Relaxed structures from a DFT study of MeOH adsorbed on diamond(100)-(2×1), with one H on each dimer atom

They can include metastable forms and reference structures, such as a clean host or a free molecule. Learned potentials proposed many of the starting structures, and made any amorphous part.

A slab (C129H36O), relaxed in r2SCAN+rVV10 with the first 64 atoms held:
166
Lattice="10.0616 0 0 0 10.0616 0 0 0 25" pbc="T T F"
H 0 0.053 5.001
H 2.515 0.054 5
H 5.031 0.055 5
H 7.546 0.054 5
H 0 2.539 5.028
H 2.516 2.54 5.028
H 5.031 2.541 5.029
H 7.546 2.54 5.028
H 0 5.085 5
H 2.516 5.085 5
H 5.031 5.085 5.001
H 7.546 5.085 5
H 0 7.57 5.028
H 2.517 7.57 5.029
H 5.031 7.57 5.028
H 7.545 7.57 5.029
C 0 0.473 6.012
C 2.515 0.473 6.011
C 5.031 0.474 6.012
C 7.546 0.473 6.011
C 0 2.096 6.029
C 2.515 2.097 6.029
C 5.031 2.097 6.03
C 7.546 2.097 6.029
C 0 5.504 6.012
C 2.515 5.504 6.012
C 5.031 5.504 6.012
C 7.546 5.504 6.012
C 0 7.127 6.03
C 2.516 7.127 6.03
C 5.031 7.127 6.029
C 7.546 7.127 6.03
C 1.258 0.11 6.818
C 3.773 0.11 6.818
C 6.288 0.11 6.818
C 8.804 0.11 6.818
C 1.258 2.446 6.843
C 3.773 2.446 6.844
C 6.289 2.446 6.844
C 8.804 2.446 6.843
C 1.258 5.141 6.818
C 3.773 5.141 6.819
C 6.288 5.141 6.819
C 8.804 5.141 6.818
C 1.258 7.477 6.843
C 3.774 7.477 6.843
C 6.288 7.477 6.843
C 8.804 7.477 6.843
C 1.258 3.808 7.638
C 3.773 3.808 7.638
C 6.289 3.808 7.638
C 8.804 3.808 7.638
C 1.258 8.839 7.638
C 3.773 8.839 7.638
C 6.288 8.839 7.638
C 8.804 8.839 7.638
C 1.258 1.258 7.823
C 3.773 1.258 7.823
C 6.288 1.258 7.823
C 8.804 1.258 7.823
C 1.258 6.289 7.823
C 3.773 6.289 7.824
C 6.288 6.289 7.824
C 8.804 6.289 7.823
C 0 3.809 8.563
C 2.515 3.809 8.563
C 5.031 3.809 8.563
C 7.546 3.809 8.563
C 0 8.839 8.563
C 2.515 8.839 8.563
C 5.031 8.839 8.563
C 7.546 8.839 8.563
C 0 1.261 8.675
C 2.515 1.261 8.675
C 5.031 1.261 8.675
C 7.546 1.261 8.675
C 0 6.292 8.675
C 2.515 6.292 8.675
C 5.031 6.292 8.675
C 7.546 6.292 8.675
C 0 2.556 9.457
C 2.516 2.556 9.457
C 5.031 2.556 9.456
C 7.546 2.556 9.456
C 0 7.587 9.457
C 2.515 7.587 9.457
C 5.031 7.587 9.457
C 7.546 7.587 9.457
C 0 0.008 9.569
C 2.516 0.008 9.569
C 5.031 0.008 9.569
C 7.546 0.008 9.568
C 0 5.039 9.569
C 2.515 5.039 9.569
C 5.031 5.039 9.569
C 7.546 5.039 9.569
C 1.258 2.558 10.309
C 3.773 2.558 10.308
C 6.288 2.558 10.308
C 8.804 2.559 10.307
C 1.258 7.589 10.309
C 3.773 7.589 10.308
C 6.288 7.589 10.308
C 8.804 7.589 10.308
C 1.258 0.009 10.495
C 3.773 0.009 10.494
C 6.288 0.009 10.494
C 8.804 0.009 10.493
C 1.258 5.04 10.494
C 3.773 5.04 10.494
C 6.288 5.04 10.494
C 8.804 5.04 10.494
C 1.259 1.371 11.29
C 3.774 1.372 11.288
C 6.288 1.371 11.289
C 8.803 1.371 11.287
C 1.258 3.707 11.313
C 3.774 3.707 11.313
C 6.288 3.707 11.313
C 8.803 3.707 11.313
C 1.258 6.401 11.289
C 3.773 6.402 11.289
C 6.288 6.402 11.289
C 8.803 6.401 11.289
C 1.258 8.738 11.315
C 3.773 8.737 11.313
C 6.288 8.738 11.313
C 8.803 8.738 11.313
C 2.517 1.722 12.103
C 5.031 1.721 12.103
C 7.546 1.721 12.102
C 10.06 1.723 12.099
C 0 3.345 12.119
C 2.516 3.345 12.119
C 5.031 3.344 12.12
C 7.546 3.344 12.12
C 0 6.75 12.102
C 2.516 6.751 12.103
C 5.031 6.752 12.103
C 7.546 6.752 12.103
C 2.517 8.374 12.121
C 5.031 8.375 12.12
C 7.546 8.375 12.12
C 10.06 8.373 12.118
H 2.53 1.282 13.105
H 5.029 1.28 13.105
H 7.546 1.28 13.104
H 10.045 1.288 13.104
H -0.001 3.762 13.132
H 2.517 3.765 13.13
H 5.031 3.763 13.131
H 7.546 3.764 13.131
H 0 6.312 13.105
H 2.516 6.312 13.106
H 5.031 6.312 13.105
H 7.546 6.312 13.105
H 2.528 8.786 13.135
H 5.029 8.794 13.132
H 7.546 8.793 13.131
H 10.048 8.78 13.136
H 1.138 0.034 14.305
H 1.493 2.205 15.12
O 1.439 0.113 15.215
C 1.044 1.389 15.699
H 10.017 1.513 15.695
H 1.397 1.457 16.727

A slab (C129H36O), relaxed in r2SCAN+rVV10 with the first 64 atoms held:
166
Lattice="10.0616 0 0 0 10.0616 0 0 0 25" pbc="T T F"
H 0 0.053 5.001
H 2.515 0.054 5
H 5.031 0.055 5
H 7.546 0.054 5
H 0 2.539 5.028
H 2.516 2.54 5.028
H 5.031 2.541 5.029
H 7.546 2.54 5.028
H 0 5.085 5
H 2.516 5.085 5
H 5.031 5.085 5.001
H 7.546 5.085 5
H 0 7.57 5.028
H 2.517 7.57 5.029
H 5.031 7.57 5.028
H 7.545 7.57 5.029
C 0 0.473 6.012
C 2.515 0.473 6.011
C 5.031 0.474 6.012
C 7.546 0.473 6.011
C 0 2.096 6.029
C 2.515 2.097 6.029
C 5.031 2.097 6.03
C 7.546 2.097 6.029
C 0 5.504 6.012
C 2.515 5.504 6.012
C 5.031 5.504 6.012
C 7.546 5.504 6.012
C 0 7.127 6.03
C 2.516 7.127 6.03
C 5.031 7.127 6.029
C 7.546 7.127 6.03
C 1.258 0.11 6.818
C 3.773 0.11 6.818
C 6.288 0.11 6.818
C 8.804 0.11 6.818
C 1.258 2.446 6.843
C 3.773 2.446 6.844
C 6.289 2.446 6.844
C 8.804 2.446 6.843
C 1.258 5.141 6.818
C 3.773 5.141 6.819
C 6.288 5.141 6.819
C 8.804 5.141 6.818
C 1.258 7.477 6.843
C 3.774 7.477 6.843
C 6.288 7.477 6.843
C 8.804 7.477 6.843
C 1.258 3.808 7.638
C 3.773 3.808 7.638
C 6.289 3.808 7.638
C 8.804 3.808 7.638
C 1.258 8.839 7.638
C 3.773 8.839 7.638
C 6.288 8.839 7.638
C 8.804 8.839 7.638
C 1.258 1.258 7.823
C 3.773 1.258 7.823
C 6.288 1.258 7.823
C 8.804 1.258 7.823
C 1.258 6.289 7.823
C 3.773 6.289 7.824
C 6.288 6.289 7.824
C 8.804 6.289 7.823
C 0 3.809 8.563
C 2.515 3.809 8.563
C 5.031 3.808 8.563
C 7.546 3.809 8.563
C 0 8.839 8.563
C 2.515 8.839 8.563
C 5.03 8.839 8.563
C 7.546 8.839 8.563
C 0 1.261 8.675
C 2.515 1.261 8.675
C 5.03 1.261 8.675
C 7.546 1.261 8.675
C 0 6.292 8.675
C 2.515 6.292 8.675
C 5.03 6.292 8.675
C 7.546 6.292 8.675
C 0 2.556 9.456
C 2.515 2.556 9.457
C 5.031 2.556 9.457
C 7.546 2.556 9.456
C 0 7.587 9.456
C 2.515 7.587 9.457
C 5.031 7.587 9.457
C 7.546 7.587 9.457
C 0 0.008 9.568
C 2.515 0.008 9.569
C 5.031 0.008 9.569
C 7.546 0.008 9.569
C 0 5.039 9.568
C 2.515 5.039 9.569
C 5.031 5.039 9.569
C 7.546 5.039 9.569
C 1.257 2.559 10.307
C 3.773 2.558 10.308
C 6.289 2.558 10.307
C 8.804 2.558 10.308
C 1.258 7.589 10.308
C 3.773 7.589 10.309
C 6.289 7.589 10.308
C 8.804 7.589 10.308
C 1.258 0.009 10.493
C 3.773 0.009 10.495
C 6.289 0.009 10.494
C 8.804 0.009 10.494
C 1.258 5.04 10.494
C 3.773 5.04 10.494
C 6.289 5.04 10.494
C 8.804 5.04 10.494
C 1.256 1.371 11.287
C 3.774 1.371 11.29
C 6.289 1.371 11.288
C 8.804 1.371 11.289
C 1.257 3.707 11.313
C 3.773 3.707 11.313
C 6.289 3.707 11.312
C 8.804 3.707 11.313
C 1.257 6.401 11.289
C 3.773 6.401 11.29
C 6.289 6.402 11.289
C 8.804 6.402 11.289
C 1.257 8.738 11.313
C 3.774 8.738 11.315
C 6.289 8.737 11.313
C 8.804 8.738 11.313
C 0 1.721 12.102
C 2.514 1.723 12.099
C 5.033 1.722 12.103
C 7.546 1.721 12.103
C 0 3.344 12.119
C 2.515 3.345 12.119
C 5.032 3.344 12.119
C 7.546 3.344 12.12
C 0 6.752 12.103
C 2.515 6.75 12.102
C 5.031 6.752 12.103
C 7.546 6.752 12.103
C 0 8.375 12.12
C 2.514 8.373 12.118
C 5.032 8.374 12.121
C 7.546 8.375 12.12
H 0 1.28 13.104
H 2.498 1.287 13.104
H 5.046 1.281 13.104
H 7.544 1.28 13.104
H 0 3.763 13.131
H 2.515 3.762 13.131
H 5.032 3.765 13.13
H 7.546 3.763 13.131
H 0 6.312 13.105
H 2.515 6.312 13.106
H 5.031 6.312 13.106
H 7.546 6.312 13.105
H 0 8.793 13.131
H 2.502 8.78 13.136
H 5.043 8.787 13.135
H 7.544 8.794 13.131
H 3.639 0.034 14.318
H 4.002 2.229 15.061
O 3.973 0.14 15.214
C 3.583 1.425 15.678
H 2.493 1.539 15.709
H 3.971 1.525 16.69

A slab (C129H36O), relaxed in r2SCAN+rVV10 with the first 64 atoms held:
166
Lattice="10.0616 0 0 0 10.0616 0 0 0 25" pbc="T T F"
H 0 0.053 5.001
H 2.515 0.054 5
H 5.031 0.055 5
H 7.546 0.054 5
H 0 2.539 5.028
H 2.516 2.54 5.028
H 5.031 2.541 5.029
H 7.546 2.54 5.028
H 0 5.085 5
H 2.516 5.085 5
H 5.031 5.085 5.001
H 7.546 5.085 5
H 0 7.57 5.028
H 2.517 7.57 5.029
H 5.031 7.57 5.028
H 7.545 7.57 5.029
C 0 0.473 6.012
C 2.515 0.473 6.011
C 5.031 0.474 6.012
C 7.546 0.473 6.011
C 0 2.096 6.029
C 2.515 2.097 6.029
C 5.031 2.097 6.03
C 7.546 2.097 6.029
C 0 5.504 6.012
C 2.515 5.504 6.012
C 5.031 5.504 6.012
C 7.546 5.504 6.012
C 0 7.127 6.03
C 2.516 7.127 6.03
C 5.031 7.127 6.029
C 7.546 7.127 6.03
C 1.258 0.11 6.818
C 3.773 0.11 6.818
C 6.288 0.11 6.818
C 8.804 0.11 6.818
C 1.258 2.446 6.843
C 3.773 2.446 6.844
C 6.289 2.446 6.844
C 8.804 2.446 6.843
C 1.258 5.141 6.818
C 3.773 5.141 6.819
C 6.288 5.141 6.819
C 8.804 5.141 6.818
C 1.258 7.477 6.843
C 3.774 7.477 6.843
C 6.288 7.477 6.843
C 8.804 7.477 6.843
C 1.258 3.808 7.638
C 3.773 3.808 7.638
C 6.289 3.808 7.638
C 8.804 3.808 7.638
C 1.258 8.839 7.638
C 3.773 8.839 7.638
C 6.288 8.839 7.638
C 8.804 8.839 7.638
C 1.258 1.258 7.823
C 3.773 1.258 7.823
C 6.288 1.258 7.823
C 8.804 1.258 7.823
C 1.258 6.289 7.823
C 3.773 6.289 7.824
C 6.288 6.289 7.824
C 8.804 6.289 7.823
C 0 3.809 8.563
C 2.515 3.809 8.563
C 5.031 3.808 8.563
C 7.546 3.809 8.563
C 0 8.839 8.563
C 2.515 8.839 8.563
C 5.031 8.839 8.563
C 7.546 8.839 8.563
C 0 1.261 8.675
C 2.515 1.261 8.675
C 5.031 1.261 8.675
C 7.546 1.261 8.675
C 0 6.292 8.675
C 2.515 6.292 8.675
C 5.031 6.292 8.675
C 7.546 6.292 8.675
C 0 2.556 9.457
C 2.515 2.556 9.457
C 5.031 2.556 9.457
C 7.546 2.556 9.457
C 0 7.587 9.457
C 2.515 7.587 9.457
C 5.031 7.587 9.457
C 7.546 7.587 9.456
C 0 0.008 9.569
C 2.515 0.008 9.569
C 5.031 0.008 9.569
C 7.546 0.008 9.569
C 0 5.039 9.568
C 2.515 5.039 9.569
C 5.031 5.039 9.568
C 7.546 5.039 9.568
C 1.258 2.558 10.308
C 3.773 2.558 10.308
C 6.289 2.559 10.308
C 8.804 2.559 10.308
C 1.258 7.589 10.308
C 3.773 7.589 10.308
C 6.289 7.589 10.308
C 8.804 7.589 10.308
C 1.258 0.009 10.494
C 3.773 0.009 10.495
C 6.288 0.009 10.495
C 8.804 0.009 10.495
C 1.258 5.04 10.494
C 3.773 5.04 10.493
C 6.289 5.04 10.494
C 8.804 5.04 10.494
C 1.258 1.371 11.289
C 3.773 1.371 11.29
C 6.289 1.371 11.29
C 8.804 1.371 11.29
C 1.258 3.707 11.313
C 3.773 3.707 11.313
C 6.289 3.707 11.312
C 8.803 3.707 11.313
C 1.258 6.401 11.289
C 3.773 6.402 11.288
C 6.289 6.401 11.287
C 8.804 6.402 11.288
C 1.258 8.738 11.313
C 3.773 8.737 11.313
C 6.289 8.737 11.313
C 8.804 8.737 11.313
C 0 1.722 12.102
C 2.515 1.722 12.102
C 5.031 1.723 12.103
C 7.546 1.723 12.103
C 0 3.345 12.119
C 2.516 3.345 12.119
C 5.031 3.346 12.119
C 7.546 3.346 12.121
C 5.031 6.749 12.101
C 7.546 6.749 12.103
C 0 6.751 12.102
C 2.516 6.751 12.102
C 0 8.374 12.119
C 2.515 8.374 12.119
C 5.031 8.372 12.12
C 7.546 8.373 12.119
H 0 1.281 13.105
H 2.515 1.28 13.105
H 5.031 1.28 13.105
H 7.546 1.281 13.105
H 2.515 3.765 13.13
H 5.038 3.773 13.127
H 7.541 3.772 13.129
H 10.06 3.765 13.131
H 2.517 6.309 13.104
H 5.036 6.298 13.097
H 7.544 6.298 13.099
H 10.059 6.31 13.104
H 0 8.794 13.131
H 2.515 8.794 13.131
H 5.03 8.793 13.131
H 7.548 8.796 13.13
H 6.549 7.321 15.07
O 6.318 5.313 15.157
H 4.915 6.824 15.53
H 5.803 4.659 15.636
C 5.98 6.601 15.656
H 6.25 6.714 16.711

A slab (C129H36O), relaxed in r2SCAN+rVV10 with the first 64 atoms held:
166
Lattice="10.0616 0 0 0 10.0616 0 0 0 25" pbc="T T F"
H 0 0.053 5.001
H 2.515 0.054 5
H 5.031 0.055 5
H 7.546 0.054 5
H 0 2.539 5.028
H 2.516 2.54 5.028
H 5.031 2.541 5.029
H 7.546 2.54 5.028
H 0 5.085 5
H 2.516 5.085 5
H 5.031 5.085 5.001
H 7.546 5.085 5
H 0 7.57 5.028
H 2.517 7.57 5.029
H 5.031 7.57 5.028
H 7.545 7.57 5.029
C 0 0.473 6.012
C 2.515 0.473 6.011
C 5.031 0.474 6.012
C 7.546 0.473 6.011
C 0 2.096 6.029
C 2.515 2.097 6.029
C 5.031 2.097 6.03
C 7.546 2.097 6.029
C 0 5.504 6.012
C 2.515 5.504 6.012
C 5.031 5.504 6.012
C 7.546 5.504 6.012
C 0 7.127 6.03
C 2.516 7.127 6.03
C 5.031 7.127 6.029
C 7.546 7.127 6.03
C 1.258 0.11 6.818
C 3.773 0.11 6.818
C 6.288 0.11 6.818
C 8.804 0.11 6.818
C 1.258 2.446 6.843
C 3.773 2.446 6.844
C 6.289 2.446 6.844
C 8.804 2.446 6.843
C 1.258 5.141 6.818
C 3.773 5.141 6.819
C 6.288 5.141 6.819
C 8.804 5.141 6.818
C 1.258 7.477 6.843
C 3.774 7.477 6.843
C 6.288 7.477 6.843
C 8.804 7.477 6.843
C 1.258 3.808 7.638
C 3.773 3.808 7.638
C 6.289 3.808 7.638
C 8.804 3.808 7.638
C 1.258 8.839 7.638
C 3.773 8.839 7.638
C 6.288 8.839 7.638
C 8.804 8.839 7.638
C 1.258 1.258 7.823
C 3.773 1.258 7.823
C 6.288 1.258 7.823
C 8.804 1.258 7.823
C 1.258 6.289 7.823
C 3.773 6.289 7.824
C 6.288 6.289 7.824
C 8.804 6.289 7.823
C 0 3.809 8.563
C 2.515 3.809 8.563
C 5.031 3.809 8.563
C 7.546 3.809 8.563
C 0 8.839 8.563
C 2.515 8.839 8.563
C 5.031 8.839 8.563
C 7.546 8.839 8.563
C 0 1.261 8.675
C 2.515 1.261 8.675
C 5.031 1.261 8.675
C 7.546 1.261 8.675
C 0 6.292 8.675
C 2.515 6.292 8.675
C 5.031 6.292 8.675
C 7.546 6.292 8.675
C 0 2.556 9.456
C 2.515 2.556 9.457
C 5.031 2.556 9.456
C 7.546 2.556 9.456
C 0 7.587 9.457
C 2.515 7.587 9.457
C 5.031 7.587 9.457
C 7.546 7.587 9.457
C 0 0.008 9.568
C 2.515 0.008 9.569
C 5.031 0.008 9.568
C 7.546 0.008 9.568
C 0 5.039 9.569
C 2.515 5.039 9.569
C 5.031 5.039 9.569
C 7.546 5.039 9.569
C 1.258 2.558 10.308
C 3.773 2.558 10.308
C 6.288 2.558 10.307
C 8.804 2.558 10.307
C 1.258 7.589 10.309
C 3.773 7.589 10.309
C 6.289 7.589 10.308
C 8.804 7.589 10.308
C 1.258 0.009 10.494
C 3.773 0.009 10.494
C 6.288 0.009 10.493
C 8.804 0.009 10.493
C 1.258 5.04 10.495
C 3.773 5.04 10.495
C 6.289 5.04 10.495
C 8.804 5.04 10.495
C 1.257 1.371 11.288
C 3.773 1.371 11.289
C 6.289 1.371 11.287
C 8.804 1.371 11.287
C 1.258 3.706 11.313
C 3.773 3.707 11.313
C 6.289 3.706 11.313
C 8.804 3.706 11.313
C 1.257 6.402 11.29
C 3.773 6.402 11.29
C 6.289 6.402 11.29
C 8.804 6.402 11.29
C 1.257 8.738 11.313
C 3.773 8.738 11.313
C 6.289 8.738 11.313
C 8.804 8.738 11.312
C 0 1.718 12.103
C 2.515 1.72 12.102
C 5.031 1.721 12.101
C 7.546 1.718 12.101
C 0 3.342 12.119
C 2.515 3.343 12.119
C 5.031 3.343 12.119
C 7.546 3.341 12.119
C 0 6.754 12.103
C 2.515 6.753 12.103
C 5.031 6.753 12.102
C 7.546 6.754 12.103
C -0.001 8.377 12.121
C 2.515 8.376 12.12
C 5.031 8.376 12.119
C 7.547 8.377 12.119
H 2.513 1.279 13.104
H 5.032 1.278 13.104
H 7.551 1.267 13.096
H 10.059 1.268 13.1
H 0.001 3.767 13.129
H 2.515 3.763 13.131
H 5.031 3.763 13.131
H 7.546 3.763 13.131
H 0 6.312 13.105
H 2.515 6.312 13.105
H 5.031 6.311 13.105
H 7.547 6.311 13.105
H 2.514 8.796 13.131
H 5.031 8.796 13.13
H 7.553 8.803 13.128
H 10.057 8.802 13.13
H 9.116 2.365 15.058
O 8.805 0.369 15.195
H 7.445 1.943 15.457
C 8.494 1.684 15.639
H 8.244 9.812 15.67
H 8.721 1.821 16.701
